Relaxed point defects in HgCdTeSe (R3m)

Each is one defect in a periodic cell, named by the atoms that it adds and removes. Nearby atoms may have rearranged, and its site needn't be the most stable one. Unless it was free, the lattice is the bulk crystal's, which may come from another functional.

One interstitial Ag atom (AgCd12Hg12Se12Te12), relaxed in r2SCAN+rVV10 with the lattice free:
49
Lattice="4.4819 -7.7629 0 -0.0039 -15.5281 -0.009 -0.0143 31.0435 -21.9712" pbc="T T T"
Hg 4.459 23.158 -21.949
Hg 2.133 27.187 -21.949
Se 4.391 15.455 -19.386
Se 4.382 7.688 -19.292
Se 2.142 11.568 -19.292
Se 2.131 19.325 -19.307
Cd 4.383 10.275 -18.564
Cd 2.135 14.152 -18.61
Cd 4.368 18.083 -18.553
Cd 2.173 21.883 -18.553
Ag 0.468 8.014 -16.723
Te 2.482 14.352 -15.765
Te 4.467 2.849 -15.652
Te 2.476 6.297 -15.652
Te 4.374 10.27 -15.721
Hg 2.233 1.465 -14.641
Hg 0.161 5.055 -14.641
Hg 2.141 8.98 -14.582
Hg 0.462 13.186 -14.272
Se 4.432 -2.632 -11.983
Se 2.194 1.245 -11.983
Se 2.188 9.007 -11.946
Se 4.444 5.134 -11.731
Cd 4.429 -0.049 -11.192
Cd 2.138 3.803 -11.176
Cd 4.445 7.768 -11.131
Cd 2.242 11.582 -11.131
Te 4.397 -0.068 -8.363
Te 4.433 -7.737 -8.317
Te 2.255 -3.965 -8.317
Te 2.271 3.88 -8.349
Hg 2.137 -1.373 -7.317
Hg 2.186 6.478 -7.303
Hg -0.004 10.27 -7.303
Hg 0.075 2.612 -7.238
Se 4.44 -12.985 -4.639
Se 2.196 -9.097 -4.639
Se 4.456 -5.209 -4.593
Se 2.204 -1.334 -4.639
Cd 4.448 -10.389 -3.927
Cd 2.199 -6.512 -3.919
Cd 4.441 -2.621 -3.879
Cd 2.208 1.247 -3.879
Te 4.379 -10.429 -1.072
Te 2.34 -6.431 -1.074
Te 4.411 -18.137 -1.043
Te 2.202 -14.31 -1.043
Hg 0.094 -7.727 -0.198
Hg 2.132 -11.726 -0.022

One interstitial Al atom (AlCd16Hg16Se16Te16), relaxed in r2SCAN+rVV10 with the lattice free:
65
Lattice="-8.9731 -5.1806 -7.3644 0 -10.3613 7.3643 -8.9731 5.1806 7.3644" pbc="T T T"
Se -8.94 -5.157 -4.756
Te -8.967 -10.303 -1.07
Te -11.219 -6.463 -1.084
Te -6.767 -6.493 -1.07
Te -13.457 -2.586 -1.084
Te -8.922 -2.553 -1.137
Te -4.484 -2.548 -1.092
Hg -6.693 -3.895 -0.085
Hg -11.067 -3.791 0.075
Hg -4.484 0.01 0.092
Hg -8.927 -7.786 0.171
Hg -13.457 0.06 0.171
Se -11.187 -11.627 2.608
Se -6.725 -11.645 2.636
Se -4.484 -7.764 2.637
Se -6.731 -3.909 2.608
Se -2.237 -3.909 2.608
Se -9.001 0.023 2.608
Se -13.457 -7.762 2.711
Se -15.701 -3.875 2.711
Se -11.213 -3.875 2.711
Se -8.975 -7.759 2.804
Se -13.457 0.005 2.804
Se -4.484 0.01 2.854
Cd -8.963 -12.937 3.382
Cd -6.695 -9.075 3.427
Cd -4.484 -5.179 3.382
Cd -6.879 -1.373 3.37
Cd -2.089 -1.373 3.37
Cd -11.225 -9.077 3.456
Cd -13.457 -5.171 3.453
Cd -8.959 -5.151 3.456
Cd -15.724 -1.285 3.456
Cd -11.19 -1.285 3.456
Al -4.484 0.01 5.395
Te -4.484 -5.227 6.227
Te -9.019 2.628 6.227
Te -15.657 -9.077 6.294
Te -11.257 -9.077 6.294
Te -6.699 -9.073 6.272
Te -2.269 -9.073 6.272
Te -13.457 -5.171 6.288
Te -8.974 -5.123 6.294
Te -11.174 -1.313 6.294
Te -6.722 -1.283 6.28
Hg -8.97 -10.312 7.279
Hg -15.711 -6.472 7.319
Hg -11.204 -6.472 7.319
Hg -6.761 -6.486 7.279
Hg -2.207 -6.486 7.279
Hg -13.457 -2.569 7.319
Hg -11.248 1.286 7.279
Hg -4.484 -2.75 7.44
Hg -6.874 1.39 7.44
Hg -9.014 -2.606 7.535
Se -11.217 -6.464 10.001
Se -6.755 -6.446 9.973
Se -8.967 -2.578 10.169
Cd -8.978 -7.757 10.746
Cd -4.484 -7.586 10.734
Cd -13.457 -7.724 10.791
Cd -11.246 -3.894 10.791
Cd -6.716 -3.896 10.82
Cd -8.983 0.03 10.82
Hg -8.971 -5.132 14.643

One interstitial F atom (Cd16FHg16Se16Te16), relaxed in r2SCAN+rVV10 with the lattice free:
65
Lattice="-8.9141 -5.1466 -7.3292 0 -10.2931 7.3292 -8.9141 5.1466 7.3292" pbc="T T T"
Hg -8.92 -5.111 -7.112
Se -9.019 -5.168 -4.506
Te -6.641 -6.447 -1.062
Te -8.937 -2.47 -1.062
Te -8.921 -10.253 -1.045
Te -11.141 -6.393 -0.996
Te -13.374 -2.541 -1.045
Te -4.46 -2.536 -1.034
Hg -6.741 -3.853 -0.082
Hg -11.154 -11.568 0.022
Hg -6.684 -11.545 0.012
Hg -8.899 -7.662 0.022
Hg -15.629 -3.817 0.022
Hg -11.119 -3.817 0.022
Hg -13.374 -7.682 0.069
Hg -4.46 -7.679 0.217
Hg -8.913 0.035 0.217
Se -6.826 -3.902 2.567
Se -2.093 -3.902 2.566
Se -4.46 0.196 2.566
Se -11.121 -11.525 2.684
Se -6.686 -11.544 2.683
Se -8.92 -7.712 2.684
Se -15.576 -3.81 2.684
Se -11.172 -3.81 2.684
Se -13.374 0.04 2.683
Se -13.374 -7.682 2.758
Se -4.46 -7.564 2.823
Se -8.814 -0.022 2.823
Cd -8.912 -12.856 3.425
Cd -6.662 -8.959 3.425
Cd -8.983 -5.147 3.443
Cd -15.624 -1.232 3.425
Cd -11.124 -1.232 3.425
Cd -11.136 -8.974 3.471
Cd -13.374 -5.099 3.471
Cd -4.46 -4.769 3.49
Cd -6.393 -1.42 3.49
Cd -2.526 -1.42 3.49
F -4.46 -2.536 4.119
Te -15.639 -8.991 6.321
Te -11.108 -8.991 6.321
Te -6.756 -8.984 6.267
Te -2.163 -8.984 6.267
Te -13.374 -5.066 6.321
Te -8.913 -5.107 6.284
Te -4.46 -5.114 6.333
Te -11.192 -1.3 6.267
Te -6.693 -1.247 6.333
Te -8.896 2.677 6.267
Hg -4.46 -10.195 7.247
Hg -11.093 1.294 7.247
Hg -13.374 -10.251 7.341
Hg -11.149 -6.398 7.341
Hg -6.679 -6.422 7.351
Hg -8.934 -2.515 7.351
Se -11.148 -6.397 10.012
Se -6.712 -6.379 10.013
Se -8.914 -2.565 10.013
Cd -13.374 -7.682 10.789
Cd -8.921 -7.71 10.754
Cd -4.46 -7.606 10.772
Cd -11.171 -3.813 10.754
Cd -6.697 -3.828 10.8
Cd -8.851 -0.001 10.772

One interstitial Mg atom (Cd16Hg16MgSe16Te16), relaxed in r2SCAN+rVV10 with the lattice free:
65
Lattice="-8.9978 -5.1949 -7.3366 0 -10.3898 7.3366 -8.9979 5.1949 7.3365" pbc="T T T"
Se -8.997 -5.157 -4.644
Te -6.763 -6.471 -1.112
Te -13.548 -2.578 -1.066
Te -8.986 -2.578 -1.066
Te -8.952 -10.407 -1.048
Te -11.267 -6.398 -1.048
Te -4.588 -2.537 -1.016
Hg -9.058 -15.515 0.037
Hg -4.582 -7.762 0.037
Hg -8.953 -7.735 0.031
Hg -15.744 -3.935 0.037
Hg -6.791 -3.935 0.037
Hg -11.267 -3.556 0.143
Se -11.267 -11.653 2.681
Se -6.777 -11.663 2.749
Se -13.504 -7.78 2.681
Se -9.031 -7.78 2.681
Se -4.524 -7.799 2.692
Se -15.74 -3.867 2.692
Se -11.267 -3.886 2.749
Se -6.794 -3.867 2.692
Se -13.492 0.035 2.683
Se -9.043 0.035 2.683
Se -4.54 0.038 2.692
Se -2.269 -3.876 2.778
Cd -9.044 -12.962 3.417
Cd -11.267 -9.071 3.441
Cd -6.786 -9.051 3.417
Cd -13.525 -5.2 3.417
Cd -9.009 -5.2 3.417
Cd -4.607 -5.225 3.37
Cd -15.73 -1.258 3.366
Cd -6.804 -1.258 3.366
Cd -2.269 -1.177 3.37
Cd -11.267 -1.271 3.468
Mg -2.269 -3.876 5.382
Te -2.269 -9.076 6.225
Te -6.773 -1.276 6.225
Te -15.783 -9.098 6.271
Te -11.267 -9.071 6.279
Te -6.752 -9.098 6.271
Te -4.584 -5.212 6.288
Te -13.502 -5.147 6.271
Te -9.033 -5.147 6.271
Te -11.267 -1.358 6.32
Te -8.949 2.658 6.32
Hg -11.267 1.319 6.944
Hg -13.511 -10.366 7.34
Hg -9.024 -10.366 7.34
Hg -11.267 -6.48 7.34
Hg -4.479 -10.32 7.374
Hg -2.269 -6.548 7.367
Hg -8.955 -2.567 7.374
Hg -4.584 -2.54 7.367
Hg -15.489 -6.633 7.48
Hg -7.046 -6.633 7.48
Se -11.267 -6.502 10.019
Se -9.013 -2.604 10.029
Se -6.759 -6.468 10.085
Cd -11.267 -3.918 10.703
Cd -8.93 -0.03 10.707
Cd -13.51 -7.776 10.804
Cd -9.024 -7.776 10.804
Cd -4.493 -7.767 10.753
Cd -6.751 -3.856 10.753

One interstitial B atom (BCd16Hg16Se16Te16), relaxed in r2SCAN+rVV10 with the lattice free:
65
Lattice="-8.8687 -5.1203 -7.4346 0 -10.2408 7.4345 -8.8688 5.1203 7.4345" pbc="T T T"
Se -8.838 -5.149 -4.955
Te -11.094 -6.046 -1.309
Te -12.999 -2.747 -1.309
Te -9.189 -2.747 -1.309
Te -6.631 -6.423 -1.209
Te -8.843 -10.126 -1.13
Te -4.531 -2.656 -1.129
B -11.094 -3.847 -0.707
Hg -13.242 -7.497 -0.078
Hg -8.946 -7.497 -0.078
Hg -15.33 -3.882 -0.078
Hg -6.858 -3.882 -0.078
Hg -13.181 -0.161 -0.078
Hg -9.007 -0.161 -0.078
Hg -6.844 -11.633 0.149
Hg -2.225 -3.634 0.149
Hg -11.094 -3.847 1.406
Se -11.094 -11.483 2.479
Se -4.481 -0.029 2.479
Se -13.284 -7.62 2.601
Se -8.904 -7.62 2.601
Se -15.457 -3.857 2.601
Se -6.732 -3.857 2.601
Se -13.267 -0.064 2.601
Se -8.921 -0.064 2.601
Se -4.468 -7.672 2.696
Se -6.692 -11.546 2.788
Se -2.225 -3.81 2.788
Cd -8.958 -12.854 3.265
Cd -2.225 -1.193 3.265
Cd -11.094 -8.962 3.385
Cd -6.706 -8.929 3.445
Cd -4.499 -5.105 3.445
Cd -15.524 -1.289 3.385
Cd -6.664 -1.289 3.385
Cd -13.463 -5.215 3.755
Cd -8.725 -5.215 3.755
Cd -11.094 -1.111 3.755
Se -11.094 -3.847 3.883
Te -11.094 -8.934 6.225
Te -6.688 -1.303 6.225
Te -15.407 -8.999 6.305
Te -6.782 -8.999 6.305
Te -2.225 -8.967 6.26
Te -4.476 -5.005 6.305
Te -8.789 2.464 6.305
Te -13.442 -5.202 6.566
Te -8.746 -5.202 6.566
Te -11.094 -1.136 6.566
Hg -4.489 -10.274 7.203
Hg -2.225 -6.353 7.203
Hg -11.094 -6.394 7.443
Hg -13.3 -2.573 7.443
Hg -8.888 -2.573 7.443
Hg -6.476 -6.513 7.583
Se -11.094 -6.437 10.13
Se -8.851 -2.552 10.13
Se -6.628 -6.425 10.222
Cd -4.362 -7.734 10.699
Cd -13.302 -7.746 10.88
Cd -8.886 -7.746 10.88
Cd -11.094 -3.847 10.859
Cd -6.613 -3.809 10.88
Cd -8.821 0.015 10.88
Hg -8.83 -5.154 14.638

One interstitial N atom (Cd16Hg16NSe16Te16, net moment 1 μB), relaxed in r2SCAN+rVV10 with the lattice free:
65
Lattice="-8.949 -5.2143 -7.2862 -0.03 -10.4518 7.3388 -8.8646 5.1317 7.2418" pbc="T T T"
Se -9.61 -4.528 -5.076
N -9.044 -6.085 -4.32
Cd -6.959 -6.578 -3.859
Te -13.407 -2.695 -1.077
Te -8.858 -2.652 -1.097
Te -8.984 -10.463 -1.022
Te -11.128 -6.622 -0.991
Te -6.76 -6.556 -1.021
Te -4.475 -2.637 -1.042
Hg -11.124 -3.967 -0.157
Hg -6.662 -3.987 0.048
Hg -8.864 -0.063 -0.036
Hg -11.199 -11.748 0.084
Hg -8.907 -7.909 0.139
Hg -15.6 -4.006 0.063
Hg -13.281 -0.176 0.097
Hg -4.366 -0.117 0.167
Se -6.555 -11.635 2.624
Se -13.414 -7.874 2.627
Se -4.497 -7.852 2.596
Se -2.262 -4.189 2.607
Se -11.147 -3.971 2.556
Se -8.937 -0.081 2.64
Se -11.189 -11.71 2.732
Se -15.611 -4.064 2.704
Se -6.713 -3.958 2.699
Se -13.497 -0.137 2.725
Se -8.938 -7.875 2.78
Se -4.344 -0.189 2.786
Cd -8.769 -12.766 3.438
Cd -11.225 -9.135 3.448
Cd -13.329 -5.298 3.377
Cd -4.523 -5.327 3.448
Cd -8.959 -5.248 3.407
Cd -11.185 -1.411 3.366
Cd -6.686 -1.347 3.385
Cd -6.658 -9.11 3.502
Cd -2.087 -1.724 3.501
Te -15.433 -9.187 6.22
Te -2.419 -9.077 6.179
Te -8.913 -5.351 6.247
Te -13.29 -5.293 6.206
Te -11.056 -1.411 6.191
Te -6.729 -1.346 6.23
Te -11.169 -9.248 6.291
Te -6.62 -9.247 6.327
Te -4.487 -5.255 6.272
Te -8.851 2.591 6.276
Hg -15.569 -6.563 7.179
Hg -13.332 -2.668 7.151
Hg -4.488 -2.634 7.234
Hg -11.091 1.197 7.175
Hg -11.13 -6.668 7.333
Hg -6.678 -6.646 7.308
Hg -8.869 -2.784 7.3
Se -11.097 -6.667 9.992
Se -6.627 -6.682 9.98
Se -8.87 -2.818 9.961
Cd -11.176 -4.047 10.592
Cd -13.335 -7.971 10.699
Cd -4.372 -8 10.701
Cd -6.605 -4.088 10.677
Cd -8.862 -0.232 10.659
Cd -8.858 -7.966 10.776
Hg -8.887 -5.114 14.097

One interstitial P atom (Cd16Hg16PSe16Te16, net moment 1 μB), relaxed in r2SCAN+rVV10 with the lattice free:
65
Lattice="-8.9077 -5.2026 -7.2913 0.0222 -10.4046 7.2639 -8.9492 5.2516 7.307" pbc="T T T"
Se -8.848 -5.248 -4.702
Te -11.211 -6.429 -1.189
Te -8.833 -10.293 -1.08
Te -6.737 -6.591 -1.084
Te -8.757 -2.638 -1.084
Te -4.354 -2.416 -1.083
Te -13.274 -2.268 -0.887
Hg -6.402 -3.997 -0.188
Hg -15.388 -3.884 -0.101
Hg -11.077 -3.834 -0.144
Hg -9.002 -0.053 -0.098
Hg -9.106 -7.69 0.031
Hg -4.837 0.206 0.284
P -4.329 -0.79 2.437
Se -11.041 -11.639 2.52
Se -6.656 -4.067 2.525
Se -2.098 -4.145 2.504
Se -6.641 -11.769 2.606
Se -4.393 -7.865 2.587
Se -13.313 -7.761 2.584
Se -15.54 -3.895 2.6
Se -11.101 -3.913 2.558
Se -8.858 -0.017 2.586
Se -8.851 -7.834 2.659
Se -13.338 0.029 2.79
Cd -6.588 -9.19 3.309
Cd -4.396 -5.265 3.345
Cd -8.916 -5.245 3.339
Cd -2.007 -1.608 3.263
Cd -11.059 -1.344 3.33
Cd -8.911 -13.057 3.368
Cd -11.101 -9.089 3.351
Cd -13.324 -5.176 3.377
Cd -6.791 -1.551 3.373
Cd -15.591 -1.32 3.388
Cd -13.363 -12.4 3.486
Se -4.838 0.626 4.062
Te -6.788 -8.98 6.145
Te -11.193 -9.083 6.2
Te -15.712 -8.996 6.192
Te -13.272 -5.239 6.208
Te -4.305 -5.162 6.169
Te -8.882 -5.031 6.17
Te -11.237 -1.277 6.165
Te -8.812 2.586 6.21
Te -2.378 -9.227 6.251
Te -6.812 -1.31 6.253
Hg -2.053 -6.625 7.07
Hg -6.618 -6.335 7.101
Hg -11.143 1.343 7.117
Hg -10.957 -6.508 7.237
Hg -13.448 -2.657 7.219
Hg -4.52 -2.559 7.192
Hg -9.04 5.178 7.208
Hg -15.576 -6.394 7.251
Hg -9.082 -2.479 7.413
Hg -13.522 -10.059 7.467
Se -6.737 -6.338 9.801
Se -11.077 -6.521 9.902
Se -8.941 -2.613 10.031
Cd -6.634 -3.815 10.639
Cd -13.33 -7.766 10.693
Cd -8.83 -7.824 10.656
Cd -11.169 -3.961 10.725
Cd -8.814 -0.026 10.691

One interstitial Ni atom (Cd16Hg16NiSe16Te16), relaxed in r2SCAN+rVV10 with the lattice free:
65
Lattice="-8.9192 -5.1495 -7.3463 0 -10.299 7.3463 -8.9192 5.1495 7.3463" pbc="T T T"
Se -8.912 -5.143 -4.703
Te -11.17 -6.423 -1.203
Te -13.377 -2.602 -1.203
Te -4.457 -2.604 -1.097
Te -8.923 -10.258 -1.037
Te -6.725 -6.452 -1.037
Te -8.985 -2.614 -1.043
Ni -13.377 -5.149 -0.677
Hg -6.708 -11.598 0.001
Hg -4.457 -7.7 0.001
Hg -6.708 -3.858 -0.029
Hg -8.923 -0.02 -0.029
Hg -13.377 -7.687 0.123
Hg -8.985 -7.685 0.077
Hg -15.574 -3.881 0.123
Hg -11.179 -3.881 0.123
Hg -13.377 -0.078 0.077
Se -4.457 0 2.548
Se -11.139 -11.586 2.644
Se -6.684 -3.87 2.644
Se -2.231 -3.87 2.644
Se -8.922 0.007 2.644
Se -6.704 -11.596 2.681
Se -8.94 -7.711 2.72
Se -4.457 -7.705 2.681
Se -13.377 -0.026 2.72
Se -13.377 -7.734 2.763
Se -15.615 -3.857 2.763
Se -11.138 -3.857 2.763
Cd -6.672 -1.279 3.31
Cd -2.243 -1.279 3.31
Cd -6.685 -9.013 3.413
Cd -8.936 -12.885 3.456
Cd -11.147 -9.041 3.482
Cd -13.377 -5.149 3.49
Cd -8.891 -5.135 3.482
Cd -4.457 -5.127 3.456
Cd -15.632 -1.272 3.482
Cd -11.121 -1.272 3.482
Te -6.664 -1.274 6.144
Te -6.713 -8.997 6.249
Te -2.202 -8.997 6.249
Te -15.574 -9.037 6.309
Te -11.179 -9.037 6.31
Te -13.377 -5.15 6.328
Te -8.911 -5.109 6.31
Te -4.457 -5.071 6.304
Te -11.109 -1.303 6.31
Te -8.849 2.535 6.304
Hg -4.457 -10.299 7.214
Hg -11.126 -6.449 7.347
Hg -6.673 -6.421 7.317
Hg -2.242 -6.421 7.317
Hg -11.126 1.292 7.317
Hg -8.911 5.129 7.317
Hg -8.849 -2.536 7.424
Se -11.13 -6.446 10.027
Se -6.696 -6.436 9.99
Se -8.894 -2.562 10.066
Cd -4.457 -7.742 10.656
Cd -13.377 -7.722 10.759
Cd -8.898 -7.735 10.802
Cd -11.149 -3.863 10.76
Cd -6.688 -3.892 10.829
Cd -8.943 0.015 10.829
